Relaxed structures: amorphous Sn64Al22Si9Zr5 oxide

A learned potential made each cell by melting and quenching, and DFT then relaxed it at 0 K.

A cell of the glass, with its volume free (Al8O66Si3Sn22Zr2), relaxed in r2SCAN+rVV10:
101
Lattice="10.7692 0 0 0 10.7692 0 0 0 10.7692" pbc="T T T"
O 4.748 1.02 0.14
O 0.691 1.699 0.253
O 6.648 9.531 0.396
Sn 4.583 9.706 0.526
O 9.207 0.567 0.729
O 2.615 3.349 0.733
Sn 1.541 6.389 0.818
O 9.061 8.648 0.824
Zr 2.735 1.32 0.934
O 0.27 4.796 1.01
Sn 6.992 5.408 1.139
O 5.457 4.076 1.331
O 8.263 3.957 1.406
Sn 5.992 2.054 1.457
O 3.69 8.183 1.481
Al 8.188 10.04 1.612
O 3.325 5.767 1.756
O 5.888 6.859 1.779
Al 10.467 1.075 1.928
Al 3.707 4.029 1.993
O 1.019 7.67 2.123
O 3.786 10.635 2.169
Si 4.379 6.973 2.292
O 6.934 0.555 2.414
O 1.389 0.665 2.369
O 4.192 2.307 2.487
O 8.424 6.335 2.493
Sn 9.735 4.536 2.595
O 9.628 10.542 2.873
O 10.247 2.549 2.98
O 7.537 8.985 3.139
Si 8.196 7.547 3.579
Sn 2.503 10.431 3.683
O 3.134 4.09 3.826
O 0.331 5.541 3.763
Al 0.692 7.429 3.821
O 4.512 6.912 3.887
O 9.712 7.926 4.144
Al 6.793 10.69 4.066
O 6.051 3.588 4.164
O 8.773 4.113 4.372
O 1.063 9.2 4.353
Sn 4.375 2.56 4.604
O 5.338 0.801 4.728
Sn 9.993 9.958 4.709
O 3.764 9.404 4.786
O 8.284 0.71 4.946
O 2.722 1.268 4.855
O 2.08 6.91 4.886
Sn 9.71 2.398 4.998
O 7.565 6.842 4.954
Sn 1.784 4.897 5.065
Al 3.653 7.695 5.154
Sn 7.14 4.785 5.331
O 0.161 0.822 5.442
O 6.593 9.658 5.521
O 0.722 3.326 5.758
O 3.462 3.018 6.409
O 9.081 9.367 6.449
Zr 4.856 10.229 6.424
O 5.654 4.814 6.627
Sn 1.76 1.717 6.66
O 8.911 2.615 6.771
O 10.636 7.263 6.841
O 4.28 8.116 6.755
Sn 7.712 0.087 6.877
O 8.458 5.298 6.907
Sn 8.659 7.359 6.86
O 2.256 5.439 7.024
O 6.053 1.377 7.147
O 3.018 0.097 7.377
O 6.826 7.232 7.736
Al 9.196 3.882 7.993
O 6.282 9.818 8.048
O 0.585 0.71 8.095
Sn 3.531 4.192 8.058
Sn 0.913 6.447 8.287
Sn 6.353 5.336 8.435
Al 3.936 7.595 8.37
O 2.211 8.062 8.508
O 2.067 2.91 8.606
O 10.546 4.898 8.601
O 8.237 0.671 8.686
O 4.392 5.951 8.674
O 7.593 3.823 8.778
Sn 1.792 10.023 8.766
Sn 6.513 2.092 8.956
O 8.811 8.253 9.012
O 5.085 3.534 9.085
O 9.905 2.839 9.365
Sn 6.809 8.428 9.45
Sn 9.932 0.922 9.692
O 4.745 8.457 9.656
O 2.033 5.473 9.833
O 0.014 9.761 9.816
Sn 0.848 3.648 10.114
O 6.985 6.319 10.127
O 0.189 7.235 10.17
Si 9.877 8.452 10.262
O 2.72 10.363 10.449
O 7.216 2.027 10.738

A cell of the glass, with its volume free (Al8O66Si3Sn23Zr), relaxed in r2SCAN+rVV10:
101
Lattice="10.6267 0 0 0 10.6267 0 0 0 10.6267" pbc="T T T"
Sn 9.465 5.277 0.211
O 6.967 9.192 0.294
O 7.562 4.731 0.37
O 2.635 6.74 0.526
O 1.047 1.536 0.68
O 4.138 1.598 0.718
O 0.639 4.407 0.685
Sn 9.047 9 0.858
O 6.734 1.555 0.981
Al 2.578 2.401 1.026
O 6.093 6.743 1.055
O 9.287 0.379 1.205
O 4.277 8.485 1.334
O 9.212 3.006 1.496
Si 6.525 5.228 1.528
O 5.27 4.211 1.554
Sn 1.461 10.335 1.729
Si 5.343 1.446 1.756
O 0.181 8.846 1.805
O 2.576 3.883 2.071
O 9.75 5.855 2.107
Sn 6.134 8.732 2.176
Sn 3.131 7.277 2.46
O 8.069 8.177 2.497
O 5.461 10.615 2.483
O 2.407 1.192 2.714
Sn 0.69 4.524 2.788
Sn 9.11 1.789 3.031
O 7.124 5.403 3.04
O 2.489 9.062 3.158
O 5.108 2.13 3.255
Sn 4.193 3.99 3.293
O 4.494 6.15 3.436
O 1.723 6.266 3.37
O 0.278 2.638 3.583
O 8.783 0.059 3.836
Zr 8.811 6.595 3.801
Al 5.161 0.414 4.257
Al 1.73 1.777 4.322
O 5.523 9.204 4.314
O 8.165 2.786 4.508
O 2.637 3.435 4.458
O 10.396 5.328 4.48
O 0.934 0.08 4.716
O 10.058 8.061 4.674
O 7.218 7.423 4.84
Al 2.41 9.714 4.794
Sn 6.019 5.797 4.911
O 3.516 0.46 5.065
O 4.977 4.17 5.178
Sn 0.971 6.814 5.282
Sn 9.761 9.982 5.426
O 7.899 5.207 5.489
Si 8.357 3.694 5.809
O 2.304 8.288 5.805
O 5.866 0.98 5.855
O 1.658 2.191 6.125
O 2.549 5.841 6.156
Sn 6.319 8.625 6.17
O 7.859 9.874 6.327
Sn 2.801 3.901 6.419
O 9.426 1.172 6.467
O 9.838 3.805 6.55
O 5.243 6.847 6.452
O 10.527 6.553 6.973
O 4.583 9.27 6.96
Sn 4.24 0.673 7.14
O 7.473 3.162 7.133
Sn 7.485 1.059 7.197
O 10.477 9.222 7.213
Sn 0.219 2.23 7.401
Sn 3.557 7.424 7.382
O 4.069 2.841 7.548
O 2.461 0.308 7.828
Al 10.255 5.021 7.862
O 1.188 4.005 8.036
O 7.397 8.062 8.033
O 8.606 5.584 8.303
Sn 9.4 7.681 8.299
O 5.809 0.599 8.46
O 3.39 5.533 8.54
O 2.218 8.05 8.741
Sn 1.151 9.828 8.79
Al 7.542 4.231 8.854
O 0.223 1.07 8.963
O 6.11 5.435 8.955
O 8.187 1.081 9.201
Sn 4.649 4.029 9.161
O 4.674 7.903 9.258
O 6.299 3.002 9.423
O 9.336 3.569 9.411
O 0.165 6.045 9.407
O 10.109 9.044 9.684
Sn 6.528 7.375 9.752
Al 6.586 1.321 9.897
Sn 1.923 5.237 9.953
O 3.012 3.551 10.203
Al 3.309 8.251 10.331
O 8.589 7.178 10.357
Sn 9.736 1.832 10.515
O 2.285 9.721 10.601

A cell of the glass, with its volume free (Al8O66Si3Sn22Zr2), relaxed in r2SCAN+rVV10:
101
Lattice="10.6339 0 0 0 10.6339 0 0 0 10.6339" pbc="T T T"
O 0.607 0.296 0.102
O 5.979 8.841 0.3
O 2.836 1.63 0.359
O 8.456 10.496 0.469
O 5.376 6.013 0.603
O 6.88 3.661 0.746
O 5.366 0.969 0.85
O 0.025 5.504 0.767
O 8.595 7.402 0.784
O 1.188 7.84 0.772
Sn 2.941 3.638 0.858
Sn 7.314 5.778 1.04
Si 2.449 8.846 1.053
O 3.803 7.98 1.194
O 2.604 5.516 1.482
Al 10.212 7.491 1.597
Sn 1.381 1.085 1.754
Sn 5.589 9.905 1.947
O 1.335 3.108 2.018
Sn 6.312 2.304 2.116
O 4.436 3.345 2.231
O 2.411 9.975 2.294
O 8.135 1.571 2.413
Al 8.802 10.405 2.36
Sn 4.18 6.498 2.462
O 10.023 9.028 2.495
O 8.45 5.233 2.631
O 7.343 9.246 2.593
Zr 0.071 4.735 2.727
O 10.429 0.957 2.824
O 6.184 6.539 2.908
O 0.079 6.643 3.095
O 5.839 0.763 3.458
O 2.516 7.43 3.495
O 4.808 8.788 3.451
O 6.463 3.796 3.641
O 9.391 3.499 3.823
Al 9.24 1.685 3.973
Al 4.634 3.756 3.957
Si 7.968 4.384 3.981
O 3.941 5.346 4.173
Sn 6.848 7.956 4.183
O 8.687 10.574 4.269
Sn 3.027 9.21 4.381
O 1.187 4.591 4.545
Sn 10.175 8.518 4.5
O 8.627 7.351 4.569
O 3.98 2.423 4.746
O 1.182 9.923 4.729
Al 6.978 0.469 4.893
O 7.777 2.066 5.112
Sn 2.312 6.252 5.205
O 6.531 9.495 5.479
O 10.292 1.966 5.631
O 7.989 4.763 5.562
O 0.678 7.31 5.835
O 3.475 7.789 5.839
O 3.911 10.304 5.864
O 6.175 7.067 5.995
Sn 1.141 3.448 6.19
O 9.799 9.409 6.375
Sn 0.558 0.226 6.458
Sn 4.113 1.618 6.523
O 2.056 1.702 6.452
Sn 8.591 3.008 6.65
O 6.096 1.047 6.697
Sn 5.092 8.701 6.686
O 2.262 5.013 6.887
O 4.422 3.396 7.277
O 10.257 3.92 7.471
Zr 7.192 5.994 7.469
O 8.957 6.766 7.506
Sn 10.523 7.96 7.733
O 8.456 1.266 7.846
O 1.471 9.473 7.752
O 7.413 3.897 7.964
Si 6.879 0.825 8.108
O 0.463 1.185 8.327
O 5.221 5.877 8.262
Sn 3.62 4.727 8.463
O 4.395 8.77 8.454
O 3.8 0.995 8.575
O 6.907 9.953 8.568
O 0.472 6.508 9.087
O 6.922 7.313 9.113
O 9.617 9.252 9.134
Sn 2.062 0.184 9.175
O 6.384 1.882 9.285
Sn 10.221 4.66 9.467
Sn 9.598 0.729 9.637
O 3.124 6.404 9.594
Al 7.521 3.381 9.727
O 1.671 4.28 9.811
Sn 4.924 7.391 9.769
O 8.268 5.098 9.928
Al 4.644 1.728 9.987
O 9.255 2.749 9.95
O 4.3 3.51 10.019
Sn 7.831 8.818 10.041
O 2.921 9.599 10.376
Al 1.628 6.193 10.547

A cell of the glass, with its volume free (Al6O65Si4Sn22Zr2), relaxed in r2SCAN+rVV10:
99
Lattice="10.6529 0 0 0 10.6529 0 0 0 10.6529" pbc="T T T"
O 4.263 0.794 0.393
O 1.741 0.549 0.59
O 1.469 8.311 0.588
Sn 3.125 9.698 0.614
O 6.886 1.236 0.679
O 6.721 6.367 0.847
O 9.949 9.788 0.763
Sn 7.713 9.948 0.92
O 5.922 9.151 1.024
O 5.442 3.851 1.066
O 9.378 4.51 1.122
O 3.056 5.64 1.126
Sn 8.786 6.431 1.247
O 9.551 1.674 1.354
O 3.192 2.914 1.645
Sn 5.29 1.697 1.843
O 3.686 8.249 1.878
O 8.551 8.224 1.985
Al 4.145 4.471 2.131
Sn 5.592 7.544 2.129
Sn 1.947 7.186 2.214
O 0.213 6.232 2.26
Si 10.032 1.892 2.841
O 0.658 2.986 2.844
O 8.134 10.54 2.807
Sn 9.953 9.46 2.939
O 5.003 5.824 3.067
O 3.242 1.054 3.265
Al 2.368 2.584 3.333
O 5.771 2.815 3.332
Sn 10.107 4.681 3.28
O 8.469 5.861 3.412
O 1.076 8.683 3.378
O 8.915 2.944 3.521
O 5.514 0.123 3.561
O 10.576 0.602 3.612
O 3.229 4.122 3.664
O 6.585 8.011 3.763
O 2.611 6.731 4.088
Al 7.242 2.84 4.22
Si 4.055 0.187 4.367
O 3.608 9.312 4.397
Sn 7.15 9.948 4.476
O 9.105 8.928 4.762
Sn 3.928 5.413 4.962
O 7.571 1.283 5.06
O 0.252 4.64 5.096
Zr 7.281 6.511 5.062
O 1.915 2.471 5.154
O 7.014 4.336 5.154
Sn 2.114 8.366 5.218
O 4.084 0.848 5.842
Si 0.694 3.317 5.93
O 5.373 6.447 5.864
O 0.536 7.366 6.092
O 6.737 8.844 6.067
O 10.175 2.299 6.202
O 4.596 3.75 6.304
O 1.159 9.976 6.324
Al 8.669 1.544 6.432
O 2.973 6.025 6.624
Sn 10.032 9.019 6.597
Sn 3.228 2.377 6.78
O 7.733 5.914 6.988
O 3.281 8.559 6.953
O 8.823 10.574 7.059
O 1.611 3.75 7.236
Sn 6.469 4.187 7.16
O 7.706 2.651 7.37
Zr 1.278 6.144 7.774
Sn 4.513 7.139 7.752
O 8.794 8.09 7.832
Sn 7.135 9.425 7.95
O 6.088 0.446 8.08
O 10.09 5.266 8.103
Sn 2.172 9.846 8.12
O 2.758 1.271 8.406
O 5.459 5.453 8.449
Al 8.704 6.404 8.461
O 0.899 7.972 8.551
O 6.011 7.991 8.703
O 5.983 3.152 9.111
O 3.087 6.473 9.148
O 0.36 10.192 9.102
Sn 7.179 1.581 9.253
O 3.51 9.298 9.426
O 9.115 2.224 9.488
O 8.075 5.05 9.548
O 8.094 10.271 9.641
O 3.373 3.924 9.732
Sn 10.008 4.078 9.842
O 1.069 5.339 9.942
O 0.826 2.678 10.134
O 9.447 7.219 10.141
Al 0.073 8.541 10.089
Sn 6.19 4.825 10.212
Si 2.668 5.305 10.197
Sn 10.459 0.923 10.434
Sn 2.774 2.147 10.418

A cell of the glass, with its volume free (Al8O66Si3Sn22Zr2), relaxed in r2SCAN+rVV10:
101
Lattice="10.7428 0 0 0 10.7428 0 0 0 10.7428" pbc="T T T"
O 9.332 2.672 0.118
O 3.888 1.258 0.451
O 1.68 7.933 0.458
O 7.661 8.662 0.637
O 4.302 4.03 0.655
O 0.76 5.349 0.68
Al 6.26 9.916 0.663
O 1.587 0.573 0.864
Sn 5.504 2.348 0.882
Zr 10.364 1.029 0.967
Al 2.447 4.277 1.004
O 8.258 5.261 1.114
O 5.892 6.303 1.237
O 2.953 5.859 1.708
Sn 7.808 7.002 1.924
O 7.223 2.247 2.069
O 9.93 7.378 2.102
Sn 1.239 6.794 2.227
Al 4.487 6.398 2.298
O 4.133 8.082 2.316
Sn 2.763 1.443 2.373
O 2.194 3.303 2.441
Sn 8.516 3.831 2.398
O 5.781 10.208 2.354
O 9.546 10.599 2.439
O 9.919 2.445 2.543
O 4.722 2.076 2.809
O 7.845 8.791 3.131
Si 4.598 9.387 3.077
O 3.31 10.352 3.178
O 1.06 0.808 3.294
Sn 9.9 8.892 3.439
O 1.169 8.487 3.459
O 9.542 4.972 3.669
O 7 6.537 3.798
Sn 6.37 1.886 3.927
O 4.471 5.714 3.909
O 7.036 3.793 3.994
O 1.572 5.737 4.025
Sn 9.935 1.18 4.095
O 5.005 8.905 4.624
Sn 1.818 10.18 4.616
O 8.038 1.034 4.857
Sn 7.074 8.308 4.88
Sn 0.173 4.579 4.971
Al 3.124 5.148 4.951
O 10.472 10.164 4.969
O 2.819 1.152 5.147
Sn 6.113 5.203 5.073
O 9.155 7.828 5.091
O 10.738 2.568 5.298
O 4.521 3.99 5.644
O 5.779 1.473 5.78
O 1.975 4.164 5.936
O 5.969 7.089 6.14
Al 4.164 8.108 6.122
O 2.632 9.089 6.107
O 3.352 6.468 6.219
O 7.032 9.588 6.439
Sn 1.867 2.193 6.463
O 10.132 5.727 6.456
Si 9.773 7.346 6.526
Al 7.295 0.662 6.626
O 6.919 4.413 6.767
O 0.974 0.258 7.111
O 0.085 8.346 7.131
Sn 5.119 2.882 7.245
O 8.378 7.178 7.408
Al 1.558 9.296 7.581
O 8.762 0.841 7.732
O 0.451 2.8 7.758
O 4.591 8.385 7.848
Al 10.448 1.135 7.94
O 3.302 2.046 7.963
Sn 6.544 8.088 8
O 6.435 1.605 8.066
Sn 8.223 5.223 8.075
Sn 3.095 5.868 8.102
O 4.571 4.487 8.425
O 8.816 3.382 8.507
O 2.022 7.717 8.562
O 1.388 5.241 8.796
O 7.547 9.392 9.015
O 6.765 6.289 9.101
O 2.464 10.09 9.069
O 9.733 5.572 9.37
Sn 7.857 1.858 9.524
O 0.303 1.238 9.597
Zr 0.015 3.711 9.553
Sn 2.401 1.256 9.804
O 3.931 6.516 9.837
Sn 0.515 6.825 9.881
O 9.949 8.318 9.907
Sn 3.319 8.49 10.028
O 6.55 3.438 10.227
Sn 5.482 5.224 10.25
Si 8.67 9.21 10.159
O 1.832 3.153 10.436
O 9.033 0.012 10.492
O 5.053 9.101 10.514
O 6.562 0.798 10.74

A cell of the glass, with its volume free (Al8O66Si3Sn23Zr), relaxed in r2SCAN+rVV10:
101
Lattice="10.702 0 0 0 10.702 0 0 0 10.702" pbc="T T T"
O 3.966 9.282 0.137
O 6.125 0.29 0.201
Zr 7.521 4.944 0.35
Sn 1.632 1.985 0.597
Sn 4.719 1.645 0.771
O 5.671 4.761 0.822
O 1.787 8.36 0.844
O 8.558 6.813 1.03
O 8.999 0.621 1.082
O 3.226 6.209 1.063
O 3.313 3.063 1.175
O 0.63 5.614 1.239
Al 4.041 4.699 1.39
O 1.422 0.138 1.5
O 0.067 2.748 1.568
Al 2.909 9.761 1.559
Sn 10.369 9.828 1.688
Sn 7.249 0.097 1.955
O 6.178 2.039 2.054
O 8.376 4.124 2.149
Al 10.234 4.411 2.108
O 3.879 0.506 2.171
Sn 1.803 7 2.329
Si 8.062 7.575 2.41
O 8.518 9.184 2.4
O 6.492 7.666 2.667
O 0.294 8.344 2.962
O 3.986 4.742 3.082
O 2.89 8.904 3.128
O 8.109 1.309 3.382
Sn 7.128 3.147 3.418
O 5.971 10.15 3.423
O 8.687 6.755 3.706
O 10.595 4.738 3.781
O 10.651 0.073 3.874
O 6.393 5.045 4.141
Al 5.782 8.46 4.136
Sn 4.462 0.608 4.191
Si 4.745 5.545 4.192
O 1.847 6.631 4.258
O 4.688 7.107 4.366
Sn 1.461 9.512 4.484
O 5.55 2.379 4.664
O 2.61 0.562 4.752
Sn 10.607 6.453 4.776
Sn 9.375 1.202 4.888
O 8.305 3.126 5.051
Al 7.543 6.303 5.114
O 7.147 8.069 5.331
O 4.877 9.497 5.526
O 4.125 4.857 5.564
O 10.506 8.379 5.621
O 9.053 5.787 6.026
O 8.2 0.284 6.129
O 10.393 2.337 6.211
O 2.304 8.995 6.253
Sn 5.594 3.659 6.354
O 6.586 5.523 6.53
Sn 9.031 3.918 6.732
O 0.932 6.311 6.726
Si 3.875 8.867 6.675
Sn 7.5 9.368 6.882
Sn 2.815 5.701 7.003
O 2.288 3.805 7.109
O 4.053 7.267 7.074
O 4.884 2.095 7.331
Al 0.911 2.746 7.392
O 7.304 3.228 7.527
Sn 0.231 8.071 7.623
O 2.117 1.514 7.749
O 6.248 8.228 7.867
O 0.32 10.177 7.9
O 4.556 4.728 8.091
O 4 9.771 8.062
O 10.443 3.915 8.156
Sn 5.88 6.319 8.243
O 8.953 8.835 8.228
O 6.445 10.606 8.245
Sn 3.471 2.882 8.591
Sn 2.185 10.478 8.661
Sn 6.751 1.761 8.823
O 1.858 8.498 8.878
O 8.697 1.106 9.014
O 2.267 5.933 9.074
O 10.199 6.839 9.196
Al 9.785 10.403 9.182
O 7.553 6.112 9.367
O 4.924 7.221 9.74
Sn 5.674 9.259 9.666
O 5.098 2.61 9.775
O 1.773 3.433 9.784
Sn 0.516 5.178 9.798
O 0.266 1.123 9.97
Al 8.729 7.759 10.006
O 3.055 1 10.127
Sn 3.018 7.486 10.191
O 7.512 2.939 10.364
O 7.336 8.742 10.515
O 9.95 9.184 10.509
O 9.625 4.293 10.641
Sn 9.375 2.242 10.65
